Relaxed structures from a DFT study of these cases:
- (1,3-cyclohexadiene)(p-cymene)ruthenium adsorbed on a full inhibitor layer of acetic acid (bound by AcOH + OH* → C2H3O2* + H2O; 0.7 per nm²) on methylated amorphous SiO2 (a model of SiOCH), with 2.8 Si-CH3 and 1.4 OH per nm²
- the reaction O-H* + Ru(cymene)(chd) → O-Ru(cymene)(chd·H)* (Ru(cymene)(chd) = (1,3-cyclohexadiene)(p-cymene)ruthenium) at a full inhibitor layer of acetic acid (bound by AcOH + OH* → C2H3O2* + H2O; 0.7 per nm²) on methylated amorphous SiO2 (a model of SiOCH), with 2.8 Si-CH3 and 1.4 OH per nm²
- the reaction O-H* + Ru(cymene)(chd) → O-Ru(chd)(cymene·H)* (Ru(cymene)(chd) = (1,3-cyclohexadiene)(p-cymene)ruthenium) at a full inhibitor layer of acetic acid (bound by AcOH + OH* → C2H3O2* + H2O; 0.7 per nm²) on methylated amorphous SiO2 (a model of SiOCH), with 2.8 Si-CH3 and 1.4 OH per nm²
- the reaction [C2H3O2]* + Ru(cymene)(chd) → [C2H3O2]Ru(cymene)* + chd (Ru(cymene)(chd) = (1,3-cyclohexadiene)(p-cymene)ruthenium) at a full inhibitor layer of acetic acid (bound by AcOH + OH* → C2H3O2* + H2O; 0.7 per nm²) on methylated amorphous SiO2 (a model of SiOCH), with 2.8 Si-CH3 and 1.4 OH per nm²

They can include metastable forms and reference structures, such as a clean host or a free molecule. Learned potentials proposed many of the starting structures, and made any amorphous part.

A slab (C22H44O57RuSi29), relaxed in r2SCAN+rVV10 with the first 34 atoms held:
153
Lattice="12.0481 0 0 -0.1842 12.0409 0 0 0 30" pbc="T T F"
H 6.495 8.504 6
H 1.397 2.37 6.221
H 5.891 4.253 6.189
H 11.44 11.547 6.236
O 0.269 11.591 6.618
O 0.771 2.226 6.933
O 8.161 3.645 7.092
H 10.633 4.226 7.212
Si 6.606 3.958 7.436
Si 6.571 8.685 7.449
Si 0.771 0.764 7.654
O 7.192 10.182 7.744
H 2.94 4.14 7.884
Si 9.444 3.98 8.027
O 5.941 2.668 8.148
O 7.549 7.546 8.092
O 5.076 8.57 8.086
O 2.237 0.405 8.21
O 6.488 5.182 8.481
O 9.145 0.083 8.704
O 11.695 0.874 8.784
O 9.067 5.368 8.81
O 3.884 10.753 8.875
O 9.703 2.679 8.951
Si 7.654 6.183 8.968
Si 7.948 10.878 9.001
Si 3.326 0.06 9.346
Si 10.2 1.178 9.301
Si 4.285 9.267 9.312
O 8.806 9.659 9.647
O 2.968 8.441 9.835
O 6.863 11.426 10.101
O 5.329 9.28 10.562
O 2.308 11.819 10.685
Si 3.015 4.297 9.332
O 3.014 5.893 9.465
O 4.476 1.163 9.661
Si 5.367 2.514 9.669
O 4.384 3.745 9.991
O 1.803 3.599 10.156
O 7.295 6.469 10.509
Si 2.853 7.022 10.578
O 6.539 2.632 10.809
O 10.326 1.087 10.904
Si 9.201 9.481 11.214
O 1.414 6.785 11.291
O 10.676 10.025 11.492
O 11.732 3.26 11.554
O 4.14 7.03 11.579
Si 1.306 3.31 11.673
O 9.018 7.965 11.714
Si 7.088 11.463 11.717
Si 10.475 2.328 11.93
O 9.045 3.147 11.888
Si 7.674 7.09 11.943
Si 4.972 8.399 11.92
Si 7.575 2.408 12.037
Si 2.006 0.287 12.137
O 7.933 0.844 12.054
O 8.172 10.348 12.1
O 1.967 1.923 12.219
O 0.315 11.817 12.305
O 6.413 7.96 12.519
O 1.695 4.568 12.652
Si 1.164 6.115 12.754
Si 11.453 10.593 12.789
O 5.866 11.272 12.759
O 3.991 9.234 12.887
O 8.007 5.941 13.001
O 2.769 11.6 13.224
O 11.7 6.121 13.347
O 0.281 9.335 13.283
O 10.776 1.8 13.421
O 7.06 2.749 13.54
H 9.219 3.883 13.685
O 1.936 7.16 13.746
O 10.418 11.219 13.901
Si 3.349 10.279 13.957
Si 1.138 8.465 14.353
Si 5.951 11.247 14.426
Si 10.287 0.673 14.463
Si 8.512 5.749 14.538
O 9.195 4.263 14.574
H 7.023 9.107 14.731
O 8.747 0.968 14.789
H 8.258 10.356 14.754
Si 7.368 1.853 14.906
Si 11.29 6.475 14.922
O 9.699 6.805 14.927
O 2.262 9.493 14.879
O 6.203 0.73 14.953
O 4.519 10.708 14.964
C 7.248 10.118 15.074
O 1.05 0.303 15.276
H 6.28 5.317 15.388
O 0.056 7.838 15.38
H 6.73 7.009 15.605
H 11.362 4.158 15.723
C 7.096 5.982 15.672
H 4.276 6.27 15.749
O 11.04 0.924 15.919
H 2.602 3.463 16.018
H 4.314 3.849 15.996
H 0.833 5.034 16.044
C 11.792 5.106 16.041
C 0.319 0.757 16.12
H 7.208 10.124 16.167
C 7.324 2.746 16.507
H 6.437 3.369 16.618
C 3.434 3.814 16.638
C 3.635 6.346 16.618
H 8.21 3.356 16.667
H 7.35 5.793 16.714
H 3.822 8.491 16.717
H 11.483 5.313 17.069
C 3.142 5.162 17.227
C 3.359 7.622 17.164
H 7.282 1.978 17.284
H 0.874 9.805 17.3
H 3.604 3.068 17.417
C 0.744 1.227 17.474
H 0.697 2.32 17.485
H 3.284 10.457 17.585
H 1.76 0.901 17.677
H 6.705 7.506 18.133
H 0.054 0.866 18.236
C 2.54 7.775 18.31
C 2.288 5.302 18.355
C 0.812 9.578 18.367
H 0.048 8.81 18.502
H 6.691 5.006 18.617
C 3.234 10.19 18.644
H 1.897 4.419 18.849
Ru 4.192 6.372 18.796
C 2.013 6.58 18.888
C 2.177 9.119 18.894
H 0.488 10.48 18.892
C 6.197 7.153 19.028
H 4.221 9.846 18.958
C 6.175 5.733 19.235
H 2.99 11.096 19.202
H 1.425 6.66 19.797
H 6.202 9.104 19.927
H 2.09 8.972 19.978
C 6.342 8.064 20.235
C 5.306 5.326 20.285
H 5.118 4.279 20.496
H 7.366 7.998 20.626
C 4.601 6.406 20.912
C 5.323 7.676 21.312
H 4.583 8.471 21.443
H 3.785 6.119 21.573
H 5.81 7.547 22.288

A slab (C22H44O57RuSi29), relaxed in r2SCAN+rVV10 with the first 34 atoms held:
153
Lattice="12.0481 0 0 -0.1842 12.0409 0 0 0 30" pbc="T T F"
H 6.495 8.504 6
H 1.397 2.37 6.221
H 5.891 4.253 6.189
H 11.44 11.547 6.236
O 0.269 11.591 6.618
O 0.771 2.226 6.933
O 8.161 3.645 7.092
H 10.633 4.226 7.212
Si 6.606 3.958 7.436
Si 6.571 8.685 7.449
Si 0.771 0.764 7.654
O 7.192 10.182 7.744
H 2.94 4.14 7.884
Si 9.444 3.98 8.027
O 5.941 2.668 8.148
O 7.549 7.546 8.092
O 5.076 8.57 8.086
O 2.237 0.405 8.21
O 6.488 5.182 8.481
O 9.145 0.083 8.704
O 11.695 0.874 8.784
O 9.067 5.368 8.81
O 3.884 10.753 8.875
O 9.703 2.679 8.951
Si 7.654 6.183 8.968
Si 7.948 10.878 9.001
Si 3.326 0.06 9.346
Si 10.2 1.178 9.301
Si 4.285 9.267 9.312
O 8.806 9.659 9.647
O 2.968 8.441 9.835
O 6.863 11.426 10.101
O 5.329 9.28 10.562
O 2.308 11.819 10.685
Si 3.012 4.295 9.333
O 3.006 5.889 9.477
O 4.477 1.163 9.662
Si 5.367 2.515 9.67
O 4.382 3.744 9.991
O 1.801 3.589 10.154
O 7.29 6.47 10.508
Si 2.85 7.025 10.584
O 6.539 2.639 10.811
O 10.326 1.083 10.904
Si 9.204 9.475 11.211
O 1.411 6.799 11.299
O 10.691 9.996 11.473
O 11.731 3.25 11.562
O 4.136 7.036 11.586
Si 1.304 3.306 11.673
O 9.013 7.962 11.715
Si 7.093 11.466 11.716
Si 10.478 2.316 11.939
O 9.052 3.144 11.897
Si 7.666 7.091 11.943
Si 4.97 8.405 11.923
O 7.938 0.849 12.043
Si 7.579 2.411 12.038
Si 2.001 0.285 12.135
O 8.182 10.353 12.096
O 1.968 1.921 12.224
O 0.307 11.819 12.285
O 6.411 7.968 12.52
O 1.687 4.572 12.642
Si 1.155 6.117 12.755
Si 11.466 10.577 12.764
O 5.875 11.286 12.764
O 3.995 9.247 12.89
O 7.988 5.94 13.002
O 2.75 11.598 13.233
O 11.689 6.133 13.34
O 0.323 9.34 13.258
O 10.783 1.776 13.428
O 7.068 2.746 13.544
H 9.227 3.902 13.671
O 1.933 7.143 13.762
O 10.406 11.182 13.862
Si 3.346 10.281 13.967
Si 10.283 0.628 14.443
Si 1.144 8.464 14.35
Si 5.948 11.264 14.431
Si 8.502 5.753 14.537
O 9.203 4.276 14.563
H 8.242 10.327 14.712
O 8.742 0.928 14.754
H 6.976 9.111 14.781
Si 7.39 1.847 14.905
H 2.658 3.67 14.899
Si 11.274 6.491 14.915
O 9.682 6.821 14.917
O 2.283 9.467 14.892
O 6.201 0.747 14.97
O 4.512 10.736 14.965
C 7.239 10.128 15.079
H 3.27 2.04 15.228
O 0.974 0.014 15.293
H 6.26 5.33 15.378
O 0.032 7.866 15.365
H 6.739 7.008 15.641
C 2.842 2.936 15.685
H 11.431 4.166 15.668
C 7.088 5.973 15.681
O 11.016 0.795 15.922
C 11.775 5.131 16.04
H 4.138 6.098 16.025
H 1.875 2.664 16.118
H 0.814 5.114 16.134
C 0.237 0.396 16.167
H 7.242 10.173 16.171
H 4.689 3.825 16.27
C 7.452 2.725 16.513
H 8.392 3.256 16.642
H 6.63 3.42 16.665
H 7.342 5.749 16.716
C 3.77 3.495 16.768
C 3.413 6.013 16.827
H 3.035 8.143 16.877
H 11.368 5.284 17.042
H 4.638 1.587 17.276
H 7.375 1.956 17.287
C 2.784 7.18 17.306
C 3.162 4.73 17.39
C 0.587 0.487 17.617
H 1.62 0.189 17.765
C 4.139 2.417 17.78
H 0.428 1.508 17.968
H 6.294 7.195 18.218
H 11.782 11.885 18.191
H 3.249 2.013 18.268
H 0.306 8.548 18.339
C 1.89 7.114 18.409
C 2.239 4.676 18.472
H 4.796 2.815 18.555
H 6.922 4.82 18.692
H 1.87 9.219 18.805
C 1.216 8.353 18.914
H 2.054 3.731 18.968
C 1.591 5.836 18.955
Ru 3.795 6.136 19.006
C 5.889 6.653 19.07
C 6.729 5.482 19.541
H 0.918 5.762 19.802
H 7.712 5.83 19.889
H 5.039 8.52 19.935
C 5.148 7.443 20.009
H 0.942 8.254 19.965
H 5.947 3.647 20.409
C 5.995 4.713 20.645
C 4.591 5.262 20.815
C 4.418 6.678 20.962
H 3.919 4.635 21.399
H 6.538 4.788 21.597
H 3.727 7.141 21.658

A slab (C22H44O57RuSi29), relaxed in r2SCAN+rVV10 with the first 34 atoms held:
153
Lattice="12.0481 0 0 -0.1842 12.0409 0 0 0 30" pbc="T T F"
H 6.495 8.504 6
H 1.397 2.37 6.221
H 5.891 4.253 6.189
H 11.44 11.547 6.236
O 0.269 11.591 6.618
O 0.771 2.226 6.933
O 8.161 3.645 7.092
H 10.633 4.226 7.212
Si 6.606 3.958 7.436
Si 6.571 8.685 7.449
Si 0.771 0.764 7.654
O 7.192 10.182 7.744
H 2.94 4.14 7.884
Si 9.444 3.98 8.027
O 5.941 2.668 8.148
O 7.549 7.546 8.092
O 5.076 8.57 8.086
O 2.237 0.405 8.21
O 6.488 5.182 8.481
O 9.145 0.083 8.704
O 11.695 0.874 8.784
O 9.067 5.368 8.81
O 3.884 10.753 8.875
O 9.703 2.679 8.951
Si 7.654 6.183 8.968
Si 7.948 10.878 9.001
Si 3.326 0.06 9.346
Si 10.2 1.178 9.301
Si 4.285 9.267 9.312
O 8.806 9.659 9.647
O 2.968 8.441 9.835
O 6.863 11.426 10.101
O 5.329 9.28 10.562
O 2.308 11.819 10.685
Si 3.013 4.296 9.333
O 3.01 5.89 9.475
O 4.477 1.163 9.662
Si 5.368 2.515 9.67
O 4.382 3.743 9.991
O 1.8 3.591 10.152
O 7.294 6.467 10.511
Si 2.85 7.025 10.583
O 6.54 2.64 10.81
O 10.328 1.085 10.904
Si 9.205 9.475 11.211
O 1.41 6.793 11.295
O 10.692 9.995 11.47
O 11.732 3.254 11.564
O 4.134 7.037 11.588
Si 1.305 3.307 11.671
O 9.012 7.963 11.717
Si 7.095 11.467 11.716
Si 10.479 2.318 11.94
O 9.053 3.146 11.897
Si 7.666 7.092 11.946
Si 4.969 8.406 11.922
O 7.939 0.85 12.04
Si 7.58 2.412 12.037
Si 2.001 0.286 12.134
O 8.184 10.354 12.095
O 1.967 1.922 12.221
O 0.307 11.818 12.287
O 6.409 7.97 12.519
O 1.696 4.571 12.641
Si 1.162 6.116 12.755
Si 11.465 10.576 12.763
O 5.876 11.288 12.763
O 3.996 9.252 12.888
O 7.983 5.95 13.016
O 2.75 11.604 13.235
O 11.699 6.124 13.348
O 0.32 9.337 13.258
O 10.784 1.775 13.428
O 7.068 2.746 13.542
H 9.222 3.91 13.674
O 1.939 7.148 13.754
O 10.4 11.18 13.855
Si 3.347 10.285 13.965
Si 1.149 8.465 14.346
Si 10.281 0.625 14.439
Si 5.949 11.265 14.43
Si 8.508 5.763 14.548
O 9.199 4.28 14.568
O 8.74 0.926 14.748
H 8.24 10.318 14.708
H 2.606 3.505 14.836
H 6.966 9.109 14.786
Si 7.391 1.846 14.902
Si 11.286 6.488 14.921
O 9.696 6.825 14.917
O 2.285 9.469 14.888
O 6.202 0.748 14.968
O 4.512 10.739 14.965
C 7.237 10.126 15.078
H 3.146 1.861 15.22
O 0.769 11.987 15.31
O 0.047 7.862 15.368
H 6.284 5.347 15.456
C 2.774 2.795 15.648
H 11.39 4.175 15.725
C 7.121 5.994 15.721
H 6.768 7.027 15.686
H 4.132 5.867 15.753
O 11.013 0.786 15.919
H 1.808 2.592 16.117
H 4.673 3.623 16.142
H 0.823 5.082 16.108
C 11.782 5.136 16.057
C 0.219 0.349 16.177
H 7.243 10.176 16.17
C 7.453 2.726 16.508
H 6.661 3.459 16.634
C 3.476 5.857 16.615
H 3.229 8.012 16.636
H 8.412 3.218 16.654
C 3.76 3.35 16.681
H 7.411 5.778 16.75
H 11.424 5.33 17.071
C 2.964 7.078 17.117
H 4.592 1.442 17.232
H 7.323 1.969 17.285
C 3.205 4.629 17.265
C 0.555 0.427 17.631
C 4.117 2.295 17.721
H 1.58 0.105 17.789
H 0.414 1.449 17.986
H 3.225 1.926 18.231
C 2.06 7.09 18.213
H 0.503 8.551 18.151
H 11.731 11.835 18.194
C 2.357 4.633 18.408
H 6.531 7.266 18.387
H 4.794 2.699 18.475
H 6.456 4.735 18.463
H 2.103 9.215 18.482
C 1.443 8.37 18.682
Ru 3.982 6.077 18.797
H 2.142 3.716 18.939
C 1.797 5.859 18.86
C 5.977 6.718 19.142
C 5.941 5.288 19.247
H 1.184 5.86 19.755
H 1.228 8.341 19.751
C 5.101 7.377 20.049
H 4.946 8.45 20.015
H 5.761 3.573 20.519
C 6.004 4.634 20.615
C 4.348 6.486 20.882
H 7.031 4.678 21.003
H 3.532 6.936 21.444
C 5.028 5.324 21.576
H 4.264 4.62 21.917
H 5.547 5.675 22.478

A slab (C22H44O57RuSi29), relaxed in r2SCAN+rVV10 with the first 34 atoms held:
153
Lattice="12.0481 0 0 -0.1842 12.0409 0 0 0 30" pbc="T T F"
H 6.495 8.504 6
H 1.397 2.37 6.221
H 5.891 4.253 6.189
H 11.44 11.547 6.235
O 0.269 11.591 6.618
O 0.771 2.226 6.933
O 8.161 3.645 7.092
H 10.633 4.226 7.212
Si 6.606 3.958 7.436
Si 6.571 8.685 7.449
Si 0.771 0.764 7.654
O 7.192 10.182 7.744
H 2.94 4.14 7.884
Si 9.444 3.98 8.027
O 5.941 2.668 8.148
O 7.549 7.546 8.092
O 5.076 8.57 8.086
O 2.237 0.405 8.21
O 6.488 5.182 8.481
O 9.145 0.083 8.704
O 11.695 0.874 8.784
O 9.067 5.368 8.81
O 3.884 10.753 8.875
O 9.703 2.679 8.951
Si 7.654 6.183 8.968
Si 7.948 10.878 9.001
Si 3.326 0.06 9.346
Si 10.2 1.178 9.301
Si 4.285 9.267 9.312
O 8.806 9.659 9.647
O 2.968 8.441 9.835
O 6.863 11.426 10.101
O 5.329 9.28 10.562
O 2.308 11.819 10.685
Si 3.02 4.29 9.324
O 3.038 5.885 9.467
O 4.476 1.16 9.663
Si 5.364 2.514 9.66
O 4.38 3.738 9.995
O 1.805 3.562 10.117
O 7.322 6.363 10.556
Si 2.861 7.021 10.568
O 6.55 2.656 10.765
O 10.368 1.107 10.903
O 1.408 6.773 11.249
Si 9.192 9.451 11.202
O 10.684 9.947 11.491
Si 1.329 3.292 11.643
O 11.759 3.291 11.567
O 4.121 7.052 11.601
O 8.999 7.924 11.623
Si 7.118 11.493 11.726
O 9.075 3.198 11.751
Si 10.477 2.378 11.905
Si 7.632 2.462 11.949
Si 4.988 8.405 11.927
O 7.966 0.887 11.979
Si 7.692 7.032 11.989
Si 1.96 0.267 12.117
O 8.188 10.355 12.091
O 1.946 1.898 12.215
O 0.278 11.777 12.265
O 6.422 7.949 12.499
O 1.803 4.548 12.589
Si 1.209 6.07 12.698
Si 11.44 10.549 12.779
O 4.066 9.262 12.943
O 5.952 11.337 12.853
O 8.058 6.096 13.248
O 2.68 11.555 13.212
O 11.76 5.986 13.306
O 0.254 9.306 13.344
O 10.735 1.835 13.409
O 7.134 2.824 13.446
O 1.958 7.128 13.696
H 10.022 8.311 13.851
O 10.405 11.204 13.862
H 8.46 9.087 14.027
Si 3.311 10.279 13.966
Si 10.248 0.653 14.388
Si 1.121 8.381 14.355
C 9.149 8.397 14.499
Si 5.881 11.425 14.514
H 2.955 3.422 14.625
H 4.875 5.46 14.613
O 8.683 0.865 14.651
Si 7.444 1.939 14.795
Si 8.505 6.677 14.764
Si 11.489 6.131 14.939
O 2.266 9.411 14.878
O 6.164 0.946 14.965
O 4.404 10.909 14.959
H 4.609 7.861 15.117
H 3.302 1.776 15.175
O 9.921 5.902 15.178
O 0.953 0.206 15.286
O 0.068 7.634 15.355
H 9.49 8.836 15.437
H 8.049 10.584 15.448
C 3.176 2.811 15.501
H 5.255 3.184 15.498
H 6.794 9.33 15.456
H 0.115 3.86 15.558
C 4.551 5.746 15.61
C 6.988 10.399 15.562
H 1.437 5.007 15.844
O 10.948 0.887 15.883
C 0.358 4.865 15.912
O 7.419 6.46 15.874
C 4.411 7.141 15.899
H 8.859 3.451 15.967
C 0.2 0.621 16.132
H 2.316 2.851 16.172
C 7.867 3.043 16.186
C 4.443 3.282 16.219
H 7.203 3.897 16.321
C 4.376 4.745 16.578
H 6.705 10.677 16.584
H 4.371 9.679 16.893
H 0.072 4.936 16.965
H 4.869 1.357 17.073
H 7.94 2.485 17.122
H 8.939 5.304 17.211
C 4.046 7.577 17.189
H 8.445 8.188 17.156
Ru 5.914 6.325 17.327
C 4.722 2.381 17.417
H 2.76 9.253 17.436
C 3.82 9.008 17.546
C 0.57 0.905 17.553
H 1.616 0.661 17.717
H 0.39 1.961 17.768
C 4.185 5.208 17.917
H 5.611 2.694 17.967
H 3.873 2.382 18.107
H 11.978 0.328 18.221
C 3.954 6.583 18.197
H 10.33 7.031 18.162
C 8.397 8.004 18.228
C 8.814 5.489 18.274
C 9.352 6.877 18.627
C 6.978 7.69 18.647
H 4.103 9.194 18.583
H 4.156 4.499 18.735
C 7.369 5.334 18.693
H 8.706 8.934 18.72
H 9.403 4.726 18.798
H 6.371 8.541 18.948
H 7.065 4.343 19.02
H 3.772 6.894 19.221
C 6.701 6.44 19.277
H 9.498 6.925 19.713
H 5.931 6.322 20.034

A slab (C22H44O57RuSi29), relaxed in r2SCAN+rVV10 with the first 34 atoms held:
153
Lattice="12.0481 0 0 -0.1842 12.0409 0 0 0 30" pbc="T T F"
H 6.495 8.504 6
H 1.397 2.37 6.221
H 5.891 4.253 6.189
H 11.44 11.547 6.235
O 0.269 11.591 6.618
O 0.771 2.226 6.933
O 8.161 3.645 7.092
H 10.633 4.226 7.212
Si 6.606 3.958 7.436
Si 6.571 8.685 7.449
Si 0.771 0.764 7.654
O 7.192 10.182 7.744
H 2.94 4.14 7.884
Si 9.444 3.98 8.027
O 5.941 2.668 8.148
O 7.549 7.546 8.092
O 5.076 8.57 8.086
O 2.237 0.405 8.21
O 6.488 5.182 8.481
O 9.145 0.083 8.704
O 11.695 0.874 8.784
O 9.067 5.368 8.81
O 3.884 10.753 8.875
O 9.703 2.679 8.951
Si 7.654 6.183 8.968
Si 7.948 10.878 9.001
Si 3.326 0.06 9.346
Si 10.2 1.178 9.301
Si 4.285 9.267 9.312
O 8.806 9.659 9.647
O 2.968 8.441 9.835
O 6.863 11.426 10.101
O 5.329 9.28 10.562
O 2.308 11.819 10.685
Si 3.023 4.283 9.321
O 3.048 5.88 9.441
O 4.477 1.159 9.662
Si 5.367 2.513 9.663
O 4.383 3.738 9.996
O 1.81 3.554 10.116
O 7.323 6.376 10.545
Si 2.864 7.011 10.544
O 6.545 2.652 10.776
O 10.354 1.101 10.905
O 1.401 6.753 11.201
Si 9.182 9.468 11.21
O 10.664 9.981 11.513
Si 1.334 3.276 11.642
O 11.763 3.27 11.563
O 4.126 7.036 11.575
O 9.008 7.94 11.642
O 9.067 3.196 11.743
Si 7.096 11.495 11.73
Si 10.468 2.376 11.904
Si 4.99 8.388 11.918
O 7.938 0.889 12.018
Si 7.623 2.47 11.969
Si 7.707 7.029 11.973
Si 1.965 0.252 12.128
O 8.162 10.352 12.099
O 1.956 1.886 12.218
O 0.278 11.776 12.288
O 6.424 7.92 12.496
O 1.8 4.544 12.577
Si 1.192 6.063 12.652
Si 11.407 10.577 12.812
O 5.912 11.328 12.836
O 4.054 9.234 12.93
O 8.118 6.034 13.168
O 2.681 11.518 13.212
O 11.74 5.967 13.252
O 10.706 1.854 13.417
O 0.176 9.317 13.409
O 7.142 2.869 13.466
O 1.921 7.141 13.639
H 4.016 5.649 13.717
O 10.363 11.244 13.884
Si 3.306 10.239 13.97
H 5.711 5.43 14.091
H 9.976 8.358 14.051
H 8.324 8.944 14.096
Si 10.209 0.696 14.416
Si 1.088 8.365 14.353
C 4.729 5.581 14.542
Si 5.838 11.443 14.496
C 9.037 8.305 14.604
O 8.653 0.939 14.709
Si 8.536 6.529 14.71
H 5.101 7.749 14.735
Si 7.37 1.968 14.822
O 6.083 0.975 14.91
Si 11.518 6.055 14.894
O 2.243 9.384 14.877
O 4.402 10.847 14.971
O 0.952 0.428 15.201
H 5.025 3.549 15.248
O 9.956 5.801 15.162
H 3.366 4.06 15.306
C 4.749 6.887 15.29
O 0.066 7.56 15.344
H 8.066 10.63 15.319
H 0.194 3.772 15.401
C 4.393 4.409 15.468
C 7.016 10.5 15.545
H 9.22 8.711 15.599
H 6.778 9.436 15.568
H 1.501 4.929 15.725
O 7.414 6.139 15.741
C 0.425 4.764 15.799
O 10.927 0.921 15.905
C 0.208 0.756 16.091
H 8.546 3.58 16.198
C 7.641 2.98 16.32
C 4.006 7.135 16.448
H 6.837 3.677 16.544
H 6.83 10.899 16.548
H 3.706 8.134 16.744
H 0.154 4.783 16.857
C 4.525 4.828 16.915
Ru 5.95 6.364 17.12
H 7.784 2.306 17.17
C 3.874 6.034 17.341
H 10.605 8.342 17.305
C 0.622 1.038 17.5
H 1.683 0.84 17.618
H 4.574 4.022 17.643
H 8.723 9.957 17.647
H 0.406 2.082 17.732
H 9.443 6.66 18.071
H 11.141 9.83 18.066
H 0.037 0.428 18.188
C 10.516 8.944 18.208
H 3.38 6.144 18.299
C 8.451 6.918 18.424
H 6.321 9.332 18.411
H 7.911 4.804 18.53
C 9.08 9.361 18.5
C 7.512 5.81 18.587
C 8.125 8.203 18.652
C 5.77 7.342 19.007
H 10.932 8.371 19.041
C 6.709 8.526 19.049
C 6.259 6.012 19.212
H 4.767 7.561 19.369
H 5.833 3.951 19.624
H 9.737 11.119 19.584
C 9.046 10.285 19.725
H 4.467 5.044 19.934
H 8.055 10.705 19.9
C 5.553 4.944 19.981
H 6.689 8.942 20.069
H 9.35 9.741 20.624
H 5.84 5.007 21.035

A slab (C22H44O57RuSi29), relaxed in r2SCAN+rVV10 with the first 34 atoms held:
153
Lattice="12.0481 0 0 -0.1842 12.0409 0 0 0 30" pbc="T T F"
H 6.495 8.504 6
H 1.397 2.37 6.221
H 5.891 4.253 6.189
H 11.44 11.547 6.235
O 0.269 11.591 6.618
O 0.771 2.226 6.933
O 8.161 3.645 7.092
H 10.633 4.226 7.212
Si 6.606 3.958 7.436
Si 6.571 8.685 7.449
Si 0.771 0.764 7.654
O 7.192 10.182 7.744
H 2.94 4.14 7.884
Si 9.444 3.98 8.027
O 5.941 2.668 8.148
O 7.549 7.546 8.092
O 5.076 8.57 8.086
O 2.237 0.405 8.21
O 6.488 5.182 8.481
O 9.145 0.083 8.704
O 11.695 0.874 8.784
O 9.067 5.368 8.81
O 3.884 10.753 8.875
O 9.703 2.679 8.951
Si 7.654 6.183 8.968
Si 7.948 10.878 9.001
Si 3.326 0.06 9.346
Si 10.2 1.178 9.301
Si 4.285 9.267 9.312
O 8.806 9.659 9.647
O 2.968 8.441 9.835
O 6.863 11.426 10.101
O 5.329 9.28 10.562
O 2.308 11.819 10.685
Si 3.022 4.282 9.32
O 3.047 5.88 9.438
O 4.477 1.159 9.662
Si 5.366 2.513 9.663
O 4.382 3.738 9.996
O 1.809 3.553 10.116
O 7.324 6.379 10.544
Si 2.864 7.01 10.542
O 6.544 2.655 10.777
O 10.354 1.101 10.905
O 1.402 6.753 11.2
Si 9.182 9.469 11.21
O 10.664 9.984 11.511
Si 1.335 3.275 11.642
O 11.764 3.268 11.566
O 4.128 7.035 11.571
O 9.009 7.943 11.648
O 9.067 3.196 11.743
Si 7.096 11.495 11.731
Si 10.467 2.375 11.905
Si 4.99 8.387 11.917
O 7.934 0.89 12.018
Si 7.623 2.472 11.97
Si 7.708 7.029 11.973
Si 1.966 0.252 12.128
O 8.163 10.354 12.1
O 1.958 1.886 12.218
O 0.278 11.777 12.292
O 6.425 7.919 12.495
O 1.802 4.544 12.575
Si 1.193 6.062 12.65
Si 11.406 10.577 12.811
O 5.913 11.325 12.838
O 4.052 9.232 12.928
O 8.117 6.027 13.162
O 11.741 5.966 13.248
O 2.68 11.516 13.213
O 10.702 1.851 13.418
O 0.173 9.315 13.407
O 7.144 2.871 13.467
O 1.92 7.14 13.639
H 4.028 5.743 13.716
O 10.364 11.241 13.885
Si 3.305 10.236 13.969
H 5.726 5.506 14.067
H 9.947 8.367 14.09
H 8.284 8.92 14.11
Si 10.204 0.693 14.416
Si 1.087 8.364 14.351
C 4.75 5.652 14.53
Si 5.835 11.445 14.498
C 9 8.29 14.625
O 8.645 0.933 14.703
Si 8.529 6.505 14.711
Si 7.367 1.966 14.821
H 5.137 7.813 14.767
O 6.074 0.979 14.907
Si 11.52 6.053 14.889
O 2.241 9.382 14.875
O 4.401 10.843 14.971
O 0.948 0.45 15.216
H 5.059 3.61 15.195
O 9.959 5.794 15.157
H 3.395 4.107 15.263
C 4.782 6.942 15.305
O 0.063 7.558 15.341
H 8.061 10.635 15.334
H 0.203 3.771 15.396
C 4.42 4.46 15.433
H 9.157 8.692 15.627
H 6.767 9.448 15.593
C 7.009 10.511 15.558
H 1.508 4.931 15.716
O 7.417 6.074 15.737
C 0.432 4.764 15.792
O 10.914 0.918 15.908
C 0.194 0.767 16.102
H 8.549 3.559 16.214
C 7.64 2.963 16.329
C 4.039 7.17 16.468
H 6.84 3.662 16.56
H 6.821 10.922 16.557
H 3.741 8.163 16.785
H 0.164 4.782 16.852
C 4.549 4.85 16.888
Ru 5.978 6.379 17.131
H 7.781 2.276 17.169
C 3.902 6.049 17.337
H 10.591 8.374 17.265
C 0.593 1.045 17.516
H 1.66 0.883 17.637
H 4.595 4.027 17.598
H 8.705 9.975 17.65
H 0.337 2.076 17.764
H 9.442 6.679 18.035
H 11.129 9.856 18.037
H 0.028 0.402 18.192
C 10.51 8.965 18.176
H 3.406 6.141 18.295
C 8.457 6.928 18.41
H 7.934 4.808 18.523
H 6.316 9.338 18.463
C 9.077 9.373 18.493
C 7.53 5.812 18.589
C 8.127 8.211 18.651
C 5.785 7.336 19.031
H 10.94 8.385 18.998
C 6.718 8.525 19.082
C 6.28 6.005 19.22
H 4.782 7.546 19.396
H 5.854 3.938 19.599
H 9.745 11.123 19.582
C 9.058 10.286 19.726
H 4.487 5.025 19.922
H 8.069 10.703 19.919
C 5.573 4.925 19.971
H 6.717 8.924 20.108
H 9.376 9.736 20.616
H 5.856 4.972 21.027
